Relaxed point defects in Ru3SeS5 (Pmn21)

Each is one defect in a periodic cell, named by the atoms that it adds and removes. Nearby atoms may have rearranged, and its site needn't be the most stable one. Unless it was free, the lattice is the bulk crystal's, which may come from another functional.

One S vacancy (Ru24S39Se8, charge +3, atomic moments summing to 0.9 μB), loosely relaxed in r2SCAN:
71
Lattice="0 9.2536 5.7084 0 9.2536 -5.7084 -10.8271 0 5.7084" pbc="T T T"
S -3.611 9.042 -3.546
Ru -1.797 10.408 -2.843
S -3.624 7.188 -2.17
S -3.597 11.824 -2.179
S -1.793 4.838 -0.677
S -9.025 9.448 -0.7
Se -5.413 9.506 -0.687
S -1.789 9.459 -0.68
S -1.808 14.09 -0.681
Ru -3.577 3.45 0.012
Ru -7.253 8.07 0.011
Ru -3.58 8.088 0.012
Ru -3.578 12.703 0.014
S -8.998 11.251 0.643
S -1.794 2.043 0.673
S -9.033 6.65 0.683
S -1.776 6.673 0.676
S -5.397 6.752 0.712
S -1.801 11.283 0.67
S -5.465 11.396 0.671
S -1.818 15.931 0.679
S -7.228 8.929 2.129
S -7.213 4.41 2.167
S -3.599 4.4 2.174
Se -10.781 9.006 2.174
S -3.653 9.04 2.18
Se 0.001 8.988 2.163
S -3.643 13.629 2.178
Se -0.022 13.613 2.169
Ru -5.406 1.213 2.82
Ru -5.41 5.826 2.829
Ru -5.674 10.488 2.806
Ru -8.996 5.786 2.871
Ru -1.808 5.783 2.865
Ru -8.777 10.437 2.853
Ru -1.885 10.406 2.866
Ru -8.985 15.069 2.917
Ru -1.867 15.05 2.871
Ru -5.382 15.151 2.854
S -7.245 12.168 3.438
S -7.221 2.57 3.533
S -10.818 7.12 3.547
S -3.617 7.208 3.529
S -0.017 11.731 3.547
S -3.66 11.814 3.528
S -7.198 16.451 3.533
S -7.216 7.168 3.561
S -10.789 11.718 3.551
S -9.04 4.843 4.99
Se -5.418 4.87 5.036
S -8.974 9.51 5.024
Se -5.462 9.532 5.029
S -1.802 9.469 5.023
Se -5.391 14.161 5.041
S -9.046 14.127 5.052
Ru -7.304 3.411 5.614
Ru -10.795 3.409 5.667
Ru -10.792 8.045 5.661
Ru -7.276 8.08 5.734
Ru -3.577 8.094 5.707
Ru -10.813 12.66 5.67
Ru -7.263 12.752 5.727
Ru -10.803 17.297 5.665
S -8.994 6.638 6.418
S -5.424 6.769 6.417
S -9.009 11.315 6.393
S -5.43 11.405 6.406
Se -10.779 4.34 7.889
S -7.216 9.032 7.888
Ru -8.996 10.417 8.576
S -10.8 7.089 9.257

One S vacancy (Ru24S39Se8, charge -3, atomic moments summing to 0.7 μB), loosely relaxed in r2SCAN:
71
Lattice="0 9.2536 5.7084 0 9.2536 -5.7084 -10.8271 0 5.7084" pbc="T T T"
S -3.613 9.052 -3.554
Ru -1.843 10.422 -2.844
S -3.638 7.169 -2.161
S -3.624 11.804 -2.154
S -0.005 7.09 -2.149
S -1.805 4.823 -0.698
S -9.031 9.436 -0.702
S -1.797 9.44 -0.708
Se -5.408 9.499 -0.689
S -1.796 14.074 -0.699
Ru -0.007 3.426 -0.037
Ru -3.581 3.462 0.006
Ru -7.252 8.077 0.005
Ru -3.568 8.08 0.009
Ru -3.576 12.722 0.014
S -1.798 2.075 0.691
S -9.029 6.687 0.695
S -1.788 6.691 0.69
S -5.41 6.771 0.71
S -1.804 11.325 0.687
S -9.01 11.36 0.717
S -5.447 11.448 0.73
S -1.806 15.946 0.689
S -7.212 4.432 2.144
S -3.61 4.426 2.16
Se -10.824 9.006 2.157
S -7.211 9.069 2.152
S -3.617 9.055 2.156
Se -0.007 13.628 2.163
S -3.645 13.682 2.156
Ru -5.416 1.198 2.81
Ru -5.409 5.826 2.82
Ru -5.412 10.433 2.819
Ru -5.428 15.153 2.833
Ru -8.99 5.785 2.868
Ru -1.817 5.787 2.872
Ru -8.985 10.387 2.882
Ru -1.839 10.419 2.864
Ru -1.861 15.044 2.872
Ru -8.954 15.098 2.888
S -7.221 11.93 3.448
S -7.211 7.176 3.546
S -3.611 7.177 3.546
S -3.631 11.8 3.542
S -7.206 16.412 3.543
S -7.212 2.555 3.556
S -10.811 11.714 3.558
S -9.012 4.804 5.012
Se -5.446 4.861 5.034
S -1.798 9.442 5
S -9.017 9.456 5.002
Se -5.426 9.511 5.007
S -9.01 14.079 5.006
Se -5.436 14.126 5
Ru -7.268 3.395 5.639
Ru -10.823 8.051 5.667
Ru -7.254 8.085 5.714
Ru -3.574 8.095 5.718
Ru -10.824 12.674 5.665
Ru -7.258 12.718 5.738
Ru -10.826 17.29 5.663
S -9.007 6.694 6.419
S -5.423 6.794 6.426
S -9.018 11.324 6.396
S -5.426 11.409 6.41
Se -10.784 4.381 7.872
Se -10.824 8.998 7.866
S -7.212 9.061 7.857
Ru -8.982 10.41 8.569
S -10.795 7.077 9.266
S -10.82 11.716 9.276

One interstitial Ru atom (Ru25S40Se8, charge +2), loosely relaxed in r2SCAN:
73
Lattice="0 9.2536 5.7084 0 9.2536 -5.7084 -10.8271 0 5.7084" pbc="T T T"
Se -0.047 8.933 -3.551
S -3.607 9.039 -3.532
Ru -1.838 10.405 -2.843
S -0.026 7.086 -2.156
S -3.573 7.232 -2.159
S -3.608 11.829 -2.172
S -0.007 11.706 -2.091
S -1.817 4.833 -0.682
S -9.04 9.378 -0.744
Se -5.424 9.526 -0.67
S -1.819 9.483 -0.672
S -1.823 14.1 -0.665
Ru -0.007 17.27 -0.052
Ru -3.577 3.444 0.009
Ru -0.027 8.033 -0.04
Ru -7.258 8.066 0
Ru -3.58 8.09 0.018
Ru -3.585 12.708 0.02
Ru -0.013 12.651 -0.019
S -9.032 11.217 0.644
S -1.798 2.031 0.682
S -9.032 6.651 0.662
S -5.412 6.747 0.686
S -1.835 6.672 0.677
S -1.812 11.297 0.691
S -5.426 11.393 0.728
S -1.804 15.904 0.684
S -7.085 14.078 1.929
Se -0.097 4.457 2.14
S -7.213 4.411 2.174
S -3.627 4.388 2.166
S -7.203 8.952 2.175
S -3.61 9.02 2.172
Se -0.016 8.996 2.156
S -3.61 13.646 2.174
Se -0.008 13.606 2.181
Ru -8.623 12.632 2.329
Ru -5.408 1.206 2.82
Ru -5.42 5.811 2.81
Ru -5.404 10.419 2.826
Ru -5.358 15.124 2.799
Ru -9.017 15.152 2.783
Ru -8.992 5.772 2.86
Ru -1.892 5.801 2.877
Ru -8.995 10.209 2.92
Ru -1.847 10.409 2.874
Ru -1.844 15.019 2.878
S -7.203 2.564 3.525
S -7.201 7.169 3.534
S -3.633 7.22 3.53
S -3.625 11.817 3.535
S -7.189 16.516 3.524
S -0.057 7.135 3.553
S -0.009 11.724 3.559
S -7.217 11.581 3.7
S -9.053 4.845 4.987
Se -5.375 4.884 4.997
S -9.049 9.383 5.05
Se -5.388 9.497 5.039
S -1.788 9.48 5.032
S -9.033 14.113 5.026
Se -5.419 14.122 5.014
Ru -10.815 3.419 5.679
Ru -7.273 3.508 5.719
Ru -7.244 8.082 5.725
Ru -3.555 8.089 5.727
Ru -7.267 12.673 5.756
S -9.061 6.731 6.341
S -5.357 6.805 6.384
S -9.043 11.309 6.412
S -5.408 11.378 6.418
S -7.204 9.049 7.867
Ru -8.992 10.399 8.562

One interstitial Ru atom (Ru25S40Se8, charge +4), loosely relaxed in r2SCAN:
73
Lattice="0 9.2536 5.7084 0 9.2536 -5.7084 -10.8271 0 5.7084" pbc="T T T"
S -3.599 9.02 -3.554
Ru -1.83 10.401 -2.86
S -3.593 7.208 -2.2
S -0.042 11.735 -2.153
S -3.602 11.817 -2.211
S -8.928 9.423 -0.855
Se -5.465 9.369 -0.808
S -1.825 4.869 -0.694
S -1.824 9.472 -0.691
S -1.782 14.123 -0.687
Ru -7.385 7.858 -0.061
Ru -0.016 12.647 -0.055
Ru -3.562 3.441 -0.009
Ru -0.018 3.43 -0.044
Ru -0.017 8.048 -0.048
Ru -3.608 8.074 0.01
Ru -3.564 12.712 -0.01
Ru -7.277 10.346 0.65
S -1.786 2.02 0.665
S -5.403 6.73 0.688
S -1.812 6.677 0.667
S -1.817 11.269 0.667
S -1.761 15.945 0.667
S -5.367 11.609 0.807
S -9.107 11.619 0.866
S -7.215 4.361 2.179
S -3.611 4.39 2.156
Se -0.057 4.385 2.178
Se -10.777 8.989 2.154
S -3.629 9.021 2.155
Se -0.008 8.983 2.154
Se -0.02 13.586 2.164
S -7.202 13.736 2.205
S -3.583 13.678 2.162
S -7.231 8.93 2.314
Ru -5.421 1.161 2.774
Ru -5.434 5.823 2.806
Ru -5.452 10.49 2.8
Ru -9.01 15.031 2.846
Ru -5.395 15.08 2.806
Ru -1.823 15.052 2.85
Ru -8.994 5.752 2.872
Ru -1.866 5.795 2.86
Ru -1.849 10.395 2.862
Ru -8.955 10.466 2.873
S -7.202 2.612 3.509
S -10.816 7.124 3.539
S -3.632 7.227 3.51
S -0.021 11.733 3.53
S -3.589 11.823 3.535
S -7.237 16.363 3.493
S -7.221 7.085 3.62
S -7.202 11.854 3.574
S -9.057 4.907 5.024
Se -5.358 4.935 5.007
S -9.048 9.467 5.035
Se -5.388 9.506 5.03
S -1.761 9.463 5.02
S -9.061 14.035 4.999
Se -5.398 14.122 5.016
Ru -7.25 8.07 5.73
Ru -3.531 8.087 5.711
Ru -7.25 12.703 5.712
Ru -10.661 17.282 5.656
Ru -7.245 3.615 5.803
S -9.052 6.691 6.389
S -5.386 6.783 6.411
S -9.037 11.293 6.356
S -5.398 11.392 6.387
S -9.047 15.766 6.408
S -7.215 9.044 7.831
Ru -8.981 10.399 8.527
S -10.823 7.112 9.236

One interstitial Ru atom (Ru25S40Se8, charge -2), loosely relaxed in r2SCAN:
73
Lattice="0 9.2536 5.7084 0 9.2536 -5.7084 -10.8271 0 5.7084" pbc="T T T"
Se -0.004 9.019 -3.612
S -3.594 9.067 -3.558
Ru -1.856 10.467 -2.769
S -3.623 7.209 -2.178
S -3.636 11.812 -2.14
S -1.838 4.894 -0.701
S -1.798 9.438 -0.695
Se -5.435 9.503 -0.686
S -1.822 14.073 -0.688
Ru -0.001 17.045 -0.12
Ru -3.599 3.494 0.006
Ru -0.001 3.682 0.037
Ru -7.232 8.043 0.029
Ru -0.001 8.042 -0.044
Ru -3.583 8.099 0.011
Ru -3.582 12.709 0.016
Ru -0.002 12.68 -0.032
S -8.996 6.617 0.702
S -1.826 6.696 0.681
S -5.407 6.773 0.708
S -1.802 11.337 0.691
S -5.424 11.4 0.705
S -1.836 15.873 0.699
S -1.771 2.315 0.871
S -9.058 11.567 0.874
Se -0.004 8.997 2.114
S -7.232 9.064 2.148
S -3.635 9.05 2.134
S -7.211 4.397 2.173
S -3.641 4.428 2.17
Se -0.005 4.44 2.227
Se -0.005 13.63 2.184
S -7.183 13.678 2.166
S -3.615 13.654 2.174
Ru -5.412 1.196 2.817
Ru -5.428 5.824 2.812
Ru -1.865 10.372 2.793
Ru -5.418 10.452 2.818
Ru -5.401 15.077 2.815
Ru -8.972 5.787 2.868
Ru -1.868 5.793 2.867
Ru -8.973 10.459 2.941
Ru -8.961 15.034 2.868
Ru -1.857 15.051 2.869
S -7.21 7.206 3.528
S -3.652 7.175 3.536
S -7.181 16.425 3.533
S -7.228 2.537 3.553
S -10.825 7.082 3.551
S -10.825 11.727 3.609
S -7.197 11.81 3.567
S -3.603 11.794 3.556
S 0 11.679 3.652
S -1.778 9.168 4.813
S -9.049 18.42 4.814
S -8.99 4.893 5.009
Se -5.409 4.879 5.014
S -9.028 9.435 5.016
Se -5.401 9.503 5.022
S -9.006 14.071 5.024
Se -5.424 14.132 5.016
Ru -10.825 1.123 5.655
Ru -7.23 3.489 5.712
Ru -7.246 8.089 5.719
Ru -3.598 8.051 5.739
Ru -7.248 12.701 5.725
S -9.006 6.694 6.393
S -5.418 6.772 6.418
S -9.031 11.334 6.402
S -5.402 11.399 6.414
S -7.193 9.047 7.839
Ru -8.965 10.365 8.501
S -10.825 7.021 9.205

One interstitial Ru atom (Ru25S40Se8, charge +1, atomic moments summing to 0.9 μB), loosely relaxed in r2SCAN:
73
Lattice="0 9.2536 5.7084 0 9.2536 -5.7084 -10.8271 0 5.7084" pbc="T T T"
Se -0.054 8.938 -3.556
S -3.606 9.032 -3.538
Ru -1.847 10.412 -2.855
S -0.024 7.092 -2.16
S -3.584 7.225 -2.167
S -3.617 11.826 -2.177
S -0.007 11.659 -2.094
S -1.829 4.83 -0.709
S -9.035 9.428 -0.706
Se -5.427 9.524 -0.665
S -1.823 9.481 -0.684
S -1.82 14.093 -0.686
Ru -0.045 3.432 -0.066
Ru -0.005 17.286 -0.052
Ru -3.589 3.449 0.002
Ru -0.026 8.045 -0.047
Ru -7.262 8.066 0.006
Ru -3.578 8.089 0.006
Ru -3.588 12.71 0.014
Ru -0.019 12.652 -0.042
S -1.816 2.034 0.66
S -9.039 6.678 0.675
S -5.412 6.744 0.678
S -1.828 6.669 0.66
S -1.811 11.302 0.679
S -5.433 11.4 0.733
S -1.791 15.902 0.669
S -9.053 11.312 0.75
S -7.106 14.049 1.927
Se -0.071 4.436 2.082
S -7.217 4.419 2.166
S -3.621 4.391 2.162
S -7.198 8.951 2.168
S -3.592 9.008 2.156
Se -0.023 8.999 2.156
Se -0.011 13.612 2.159
S -3.612 13.658 2.162
Ru -8.591 12.701 2.655
Ru -5.409 1.196 2.826
Ru -5.412 5.813 2.802
Ru -5.378 10.393 2.83
Ru -5.364 15.129 2.797
Ru -9.017 15.2 2.782
Ru -8.994 5.778 2.856
Ru -1.869 5.801 2.868
Ru -9.004 10.222 2.937
Ru -1.844 10.419 2.857
Ru -1.845 15.031 2.863
S -7.218 2.548 3.534
S -7.203 7.165 3.53
S -3.619 7.201 3.526
S -0.006 11.722 3.546
S -3.626 11.812 3.533
S -7.19 16.52 3.527
S -0.056 7.144 3.554
S -7.15 11.499 3.737
S -9.064 4.838 4.984
Se -5.39 4.881 4.991
Se -5.378 9.475 5.044
S -1.792 9.479 5.016
S -9.022 14.069 4.956
Se -5.436 14.115 5
S -9.041 9.384 5.055
Ru -7.279 3.515 5.703
Ru -7.245 8.068 5.718
Ru -3.547 8.079 5.718
Ru -7.252 12.634 5.764
S -9.064 6.739 6.344
S -5.359 6.795 6.384
S -9.053 11.299 6.418
S -5.395 11.376 6.433
S -7.206 9.048 7.867
Ru -8.993 10.404 8.567

One interstitial Ru atom (Ru25S40Se8, charge +3, atomic moments summing to 1 μB), loosely relaxed in r2SCAN:
73
Lattice="0 9.2536 5.7084 0 9.2536 -5.7084 -10.8271 0 5.7084" pbc="T T T"
S -3.6 9.025 -3.559
Ru -1.828 10.401 -2.858
S -3.589 7.206 -2.197
S -0.036 11.736 -2.151
S -3.601 11.819 -2.209
S -8.938 9.364 -0.838
Se -5.448 9.376 -0.815
S -1.822 4.865 -0.695
S -1.816 9.473 -0.692
S -1.789 14.118 -0.687
Ru -7.292 7.86 -0.057
Ru -0.014 12.65 -0.054
Ru -3.563 3.436 -0.01
Ru -0.02 3.432 -0.045
Ru -0.013 8.049 -0.047
Ru -3.587 8.072 0.009
Ru -3.566 12.707 -0.007
Ru -7.303 10.342 0.64
S -1.789 2.024 0.664
S -5.383 6.713 0.693
S -1.805 6.677 0.668
S -1.811 11.274 0.668
S -1.777 15.937 0.667
S -5.379 11.603 0.797
S -9.104 11.63 0.863
Se -10.793 8.99 2.15
S -7.213 4.372 2.18
S -3.609 4.387 2.156
Se -0.051 4.389 2.178
S -3.627 9.022 2.15
Se -0.009 8.986 2.156
Se -0.012 13.592 2.165
S -7.203 13.741 2.208
S -3.583 13.672 2.161
S -7.226 8.917 2.292
Ru -5.414 1.17 2.77
Ru -5.418 5.813 2.813
Ru -5.46 10.485 2.795
Ru -5.392 15.08 2.805
Ru -8.992 5.76 2.874
Ru -1.863 5.794 2.857
Ru -1.852 10.4 2.859
Ru -8.958 10.462 2.868
Ru -9.008 15.037 2.853
Ru -1.828 15.045 2.85
S -7.208 2.609 3.511
S -10.817 7.123 3.538
S -0.012 7.112 3.534
S -3.63 7.222 3.513
S -0.014 11.727 3.533
S -3.595 11.818 3.532
S -7.217 16.368 3.497
S -7.214 7.086 3.615
S -7.206 11.848 3.575
S -9.06 4.91 5.023
Se -5.361 4.933 5.012
S -9.046 9.467 5.032
Se -5.395 9.505 5.023
S -1.771 9.467 5.019
S -9.056 14.056 5.011
Se -5.391 14.116 5.015
Ru -7.251 8.07 5.731
Ru -3.547 8.089 5.71
Ru -7.252 12.705 5.714
Ru -10.756 17.277 5.662
Ru -7.248 3.62 5.809
S -9.05 6.695 6.395
S -5.389 6.783 6.413
S -9.038 11.302 6.366
S -5.404 11.392 6.385
S -9.052 15.815 6.39
S -7.212 9.048 7.834
Ru -8.978 10.392 8.526

One interstitial Ru atom (Ru25S40Se8, charge -1, atomic moments summing to 0.9 μB), loosely relaxed in r2SCAN:
73
Lattice="0 9.2536 5.7084 0 9.2536 -5.7084 -10.8271 0 5.7084" pbc="T T T"
Se -0.005 9.015 -3.61
S -3.601 9.055 -3.547
Ru -1.858 10.466 -2.774
S 0.001 7.088 -2.159
S -3.619 7.209 -2.178
S -3.639 11.815 -2.142
S -9.035 9.179 -0.884
S -1.836 4.899 -0.697
S -1.8 9.442 -0.689
Se -5.433 9.507 -0.684
S -1.826 14.076 -0.686
Ru -0.002 17.053 -0.126
Ru -3.59 3.491 0.009
Ru -0.002 3.667 0.04
Ru -7.235 8.045 0.024
Ru -0.001 8.042 -0.044
Ru -3.584 8.099 0.013
Ru -3.585 12.707 0.017
Ru -0.002 12.681 -0.035
S -8.995 6.614 0.697
S -1.826 6.693 0.679
S -5.405 6.765 0.707
S -1.802 11.33 0.687
S -5.427 11.395 0.704
S -1.838 15.871 0.694
S -1.772 2.295 0.867
S -9.058 11.55 0.871
S -3.634 9.044 2.139
Se -0.005 8.993 2.121
S -7.213 4.394 2.174
S -3.643 4.42 2.175
Se -0.004 4.436 2.233
S -7.225 9.052 2.158
S -3.614 13.649 2.177
Se -0.004 13.636 2.172
S -7.184 13.673 2.171
Ru -5.415 1.198 2.817
Ru -5.429 5.824 2.816
Ru -1.862 10.377 2.81
Ru -5.416 10.452 2.817
Ru -5.4 15.078 2.815
Ru -8.976 5.785 2.868
Ru -1.87 5.792 2.866
Ru -8.971 10.457 2.935
Ru -8.96 15.038 2.867
Ru -1.854 15.047 2.866
S 0 7.023 3.492
S -7.214 7.207 3.527
S -3.655 7.178 3.533
S -7.177 16.428 3.53
S -7.227 2.548 3.551
S -10.825 11.728 3.604
S 0 11.719 3.629
S -7.194 11.813 3.564
S -3.607 11.805 3.553
S -1.791 9.188 4.823
S -8.991 4.897 5.015
Se -5.412 4.882 5.02
S -9.027 9.44 5.022
Se -5.402 9.508 5.024
S -9.002 14.073 5.025
Se -5.421 14.136 5.019
Ru -10.818 1.121 5.619
Ru -7.239 3.484 5.717
Ru -7.245 8.092 5.719
Ru -3.593 8.056 5.734
Ru -7.243 12.699 5.725
S -9.006 6.692 6.391
S -5.419 6.767 6.414
S -9.03 11.328 6.398
S -5.397 11.395 6.413
S -7.193 9.042 7.845
Ru -8.969 10.367 8.518

One interstitial Se atom (Ru24S40Se9, charge +2), loosely relaxed in r2SCAN:
73
Lattice="0 9.2536 5.7084 0 9.2536 -5.7084 -10.8271 0 5.7084" pbc="T T T"
Se -0.058 8.96 -3.552
S -3.618 9.005 -3.543
Ru -1.873 10.406 -2.847
S -0.022 7.099 -2.158
S -3.609 7.211 -2.172
S -3.628 11.827 -2.182
S -0.113 11.682 -2.114
S -1.821 4.841 -0.704
S -9.037 9.454 -0.706
Se -5.422 9.513 -0.681
S -1.828 9.472 -0.689
S -1.815 14.107 -0.688
Ru -0.023 3.426 -0.071
Ru -0.024 8.045 -0.05
Ru -0.01 17.303 -0.051
Ru -3.575 3.449 0.006
Ru -7.258 8.078 0.002
Ru -3.582 8.086 0.002
Ru -3.572 12.717 0.002
Ru -0.024 12.664 -0.032
S -9.042 11.23 0.588
S -1.812 2.029 0.656
S -9.047 6.686 0.688
S -1.831 6.669 0.656
S -5.417 6.755 0.679
S -1.813 11.299 0.668
S -5.407 11.392 0.677
S -1.797 15.908 0.668
S -7.099 13.989 1.846
Se -0.124 4.423 2.092
S -3.592 9.012 2.145
S -7.209 4.43 2.187
S -3.623 4.397 2.16
S -7.202 8.967 2.159
Se -0.025 8.998 2.153
S -3.607 13.645 2.163
Se -0.02 13.617 2.169
Ru -5.415 1.186 2.812
Ru -5.416 5.83 2.801
Ru -5.363 10.424 2.809
Ru -1.844 10.423 2.847
Ru -5.384 15.085 2.806
Ru -9.028 15.18 2.812
Ru -9.001 5.785 2.866
Ru -1.881 5.81 2.853
Ru -9.003 10.285 2.89
Se -8.546 12.72 2.905
Ru -1.852 15.044 2.861
S -7.207 2.541 3.501
S -0.054 7.138 3.548
S -7.21 7.182 3.524
S -3.626 7.217 3.524
S -0.01 11.728 3.535
S -3.608 11.831 3.525
S -7.205 16.506 3.516
S -7.046 11.447 3.856
S -9.047 4.82 4.969
Se -5.376 4.89 4.978
S -9.054 9.403 5.03
Se -5.368 9.473 5.042
S -1.805 9.48 5.009
Se -5.424 14.125 5.032
S -9.028 14.172 5.1
Ru -7.231 3.493 5.601
Ru -7.253 8.076 5.705
Ru -3.552 8.075 5.715
Ru -7.221 12.653 5.842
S -9.063 6.728 6.352
S -5.374 6.778 6.38
S -9.059 11.312 6.425
S -5.374 11.377 6.443
S -7.21 9.035 7.862
Ru -8.998 10.406 8.555

One interstitial Se atom (Ru24S40Se9, charge +4), loosely relaxed in r2SCAN:
73
Lattice="0 9.2536 5.7084 0 9.2536 -5.7084 -10.8271 0 5.7084" pbc="T T T"
Se -0.045 8.889 -3.453
S -3.665 9.018 -3.487
Ru -1.91 10.388 -2.804
S -0.018 7.083 -2.088
S -3.643 7.239 -2.149
S -3.632 11.805 -2.12
Se -0.068 11.781 -2.095
S -9.065 9.192 -0.843
S -1.92 4.937 -0.663
Se -5.446 9.534 -0.656
S -1.821 9.493 -0.637
S -1.838 14.147 -0.621
Ru -3.648 3.476 0.036
Ru -0.163 3.523 0.01
Ru -7.29 8.04 0.017
Ru -3.604 8.129 0.042
Ru -0.026 8.059 0.011
Ru -0.032 17.24 -0.032
Ru -3.534 12.73 0.052
Ru -0.007 12.713 0.057
S -1.939 2.044 0.713
S -9.046 6.624 0.708
S -1.887 6.72 0.702
S -5.38 6.776 0.718
S -1.796 11.32 0.725
S -5.319 11.43 0.737
S -1.846 15.927 0.726
S -10.013 11.034 0.792
S -8.041 11.065 0.819
S -3.631 4.31 2.152
S -7.201 4.426 2.227
Se -0.092 4.498 2.188
Se -0.056 9.01 2.198
S -3.632 9.095 2.183
S -7.215 13.739 2.222
S -3.634 13.679 2.21
S -7.162 8.907 2.272
Se -0.012 13.648 2.251
Ru -5.192 5.862 2.849
Ru -5.447 1.221 2.85
Ru -8.963 5.786 2.93
Ru -2.066 5.827 2.893
Ru -8.974 10.425 2.91
Ru -1.868 10.441 2.898
Ru -5.409 10.486 2.862
Ru -9.045 15.079 2.893
Ru -5.439 15.113 2.854
Ru -1.882 15.057 2.911
S -7.176 2.637 3.557
S -0.081 7.099 3.571
S -7.177 7.173 3.591
S -3.624 7.36 3.615
S -0.048 11.773 3.588
S -7.208 11.855 3.612
S -3.645 11.874 3.55
S -7.223 16.442 3.555
S -9.044 4.843 5.11
Se -5.302 4.975 5.065
S -9.05 9.471 5.076
S -1.827 9.511 5.057
Se -5.434 9.554 5.073
S -9.052 14.117 5.076
Se -5.449 14.174 5.055
Ru -7.143 3.572 5.783
Ru -7.254 8.104 5.765
Ru -3.591 8.127 5.762
Ru -7.273 12.74 5.771
S -9.042 6.691 6.419
S -9.051 11.335 6.438
S -5.46 11.398 6.442
S -5.41 6.806 6.455
S -7.237 9.044 7.913
Ru -9.013 10.393 8.648

One interstitial Se atom (Ru24S40Se9, charge +6), loosely relaxed in r2SCAN:
73
Lattice="0 9.2536 5.7084 0 9.2536 -5.7084 -10.8271 0 5.7084" pbc="T T T"
Se -0.11 8.951 -3.527
S -3.568 9.073 -3.539
Ru -1.863 10.443 -2.836
S -0.066 7.08 -2.151
S -3.534 7.37 -2.109
S -0.024 11.709 -2.124
S -1.861 4.853 -0.658
S -9.09 9.384 -0.711
Se -5.458 9.518 -0.656
S -1.814 9.511 -0.666
S -1.829 14.045 -0.714
Ru -0.036 3.414 -0.056
Ru -3.597 3.443 0.016
Ru -7.294 8.045 0.019
Ru -0.04 8.027 -0.049
Ru -3.584 8.116 0.014
Ru -3.583 12.678 0.006
Ru -0.024 12.676 -0.028
Ru -0.23 17.269 -0.041
S -9.15 11.109 0.568
S -1.815 2.077 0.692
S -9.092 6.667 0.681
S -1.837 6.659 0.669
S -5.421 6.752 0.691
S -1.799 11.262 0.661
S -5.437 11.355 0.724
S -1.847 15.783 0.701
S -6.933 14.475 1.698
S -3.602 13.506 2.132
S -7.24 4.422 2.185
S -3.646 4.384 2.171
Se -0.112 4.37 2.161
S -7.243 8.942 2.197
S -3.593 9.003 2.171
Se -0.014 8.979 2.152
Se -0.046 13.615 2.185
Se -8.204 12.781 2.311
Ru -5.43 1.198 2.826
Ru -5.44 5.808 2.81
Ru -5.38 10.38 2.846
Ru -5.062 15.147 2.814
Ru -9.049 5.784 2.872
Ru -1.89 5.783 2.856
Ru -9.037 10.273 2.918
Ru -1.837 10.422 2.861
Ru -2.037 15.024 2.877
Ru -9.033 15.069 2.872
S -7.218 2.558 3.529
S -3.642 2.586 3.516
S -0.076 7.098 3.54
S -7.228 7.177 3.532
S -3.598 7.22 3.5
S -0.022 11.751 3.539
S -3.63 11.783 3.554
S -7.173 16.496 3.565
S -7.13 11.539 3.768
S -9.068 4.837 5.008
Se -5.339 4.876 4.97
S -1.796 9.602 4.971
Se -5.412 14.132 5.012
S -9.038 9.405 5.055
Se -5.366 9.46 5.06
S -9.059 14.117 5.075
Ru -7.255 3.457 5.726
Ru -7.223 8.071 5.736
Ru -3.35 8.09 5.696
Ru -7.268 12.672 5.779
S -9.102 6.708 6.361
S -5.229 6.856 6.356
S -9.045 11.293 6.421
S -5.396 11.371 6.435
S -7.208 9.018 7.886
Ru -9.013 10.385 8.578

One interstitial Se atom (Ru24S40Se9, charge -2), loosely relaxed in r2SCAN:
73
Lattice="0 9.2536 5.7084 0 9.2536 -5.7084 -10.8271 0 5.7084" pbc="T T T"
S -3.606 9.063 -3.56
Ru -1.85 10.439 -2.762
S -3.618 7.199 -2.172
S -0.004 7.084 -2.137
S -0.004 11.71 -2.115
S -3.629 11.803 -2.138
S -1.838 4.898 -0.691
S -1.798 9.432 -0.693
Se -5.42 9.503 -0.689
S -1.816 14.059 -0.695
Ru -0.001 17.029 -0.106
Se -0.007 1.111 -0.014
Ru -3.628 3.52 0.016
Ru -0.001 3.674 0.007
Ru -7.208 8.035 0.02
Ru -0.001 8.043 -0.026
Ru -3.576 8.092 0.015
Ru -3.573 12.704 0.01
Ru 0 12.667 -0.049
S -8.992 6.612 0.687
S -1.818 6.705 0.696
S -5.4 6.771 0.714
S -1.803 11.33 0.689
S -5.418 11.409 0.706
S -1.836 15.865 0.69
S -1.863 2.361 0.908
S -8.967 11.615 0.905
S -3.635 9.055 2.134
S -7.21 4.404 2.17
S -3.654 4.444 2.167
Se 0.001 4.43 2.211
Se -10.826 8.936 2.164
S -7.227 9.066 2.15
S -7.177 13.699 2.168
S -3.623 13.655 2.167
Ru -5.412 1.204 2.816
Ru -5.422 5.831 2.814
Ru -1.861 10.386 2.79
Ru -5.417 10.457 2.816
Ru -5.408 15.085 2.813
Ru -8.969 5.789 2.866
Ru -1.865 5.782 2.866
Ru -8.98 10.447 2.945
Ru -8.964 15.043 2.864
Ru -1.86 15.032 2.867
S -0.003 7.021 3.502
S -7.208 7.203 3.538
S -3.65 7.163 3.538
S -0.003 11.784 3.544
S -7.177 16.419 3.539
S -7.219 2.549 3.559
S -7.198 11.804 3.572
S -3.608 11.801 3.556
S -1.846 9.142 4.8
S -8.985 18.4 4.801
S -8.993 4.898 5.014
Se -5.39 4.891 5.01
S -9.034 9.434 5.013
Se -5.405 9.504 5.019
S -9.014 14.061 5.01
Se -5.436 14.145 5.009
Ru -7.202 3.525 5.725
Ru -3.621 8.03 5.727
Ru -7.253 8.099 5.724
Ru -7.256 12.711 5.719
S -9.009 6.706 6.4
S -5.432 6.771 6.421
S -9.023 11.331 6.396
S -5.415 11.409 6.415
Se -10.826 9.009 7.839
S -7.196 9.057 7.845
Se -10.825 13.629 7.865
Ru -8.969 10.392 8.5
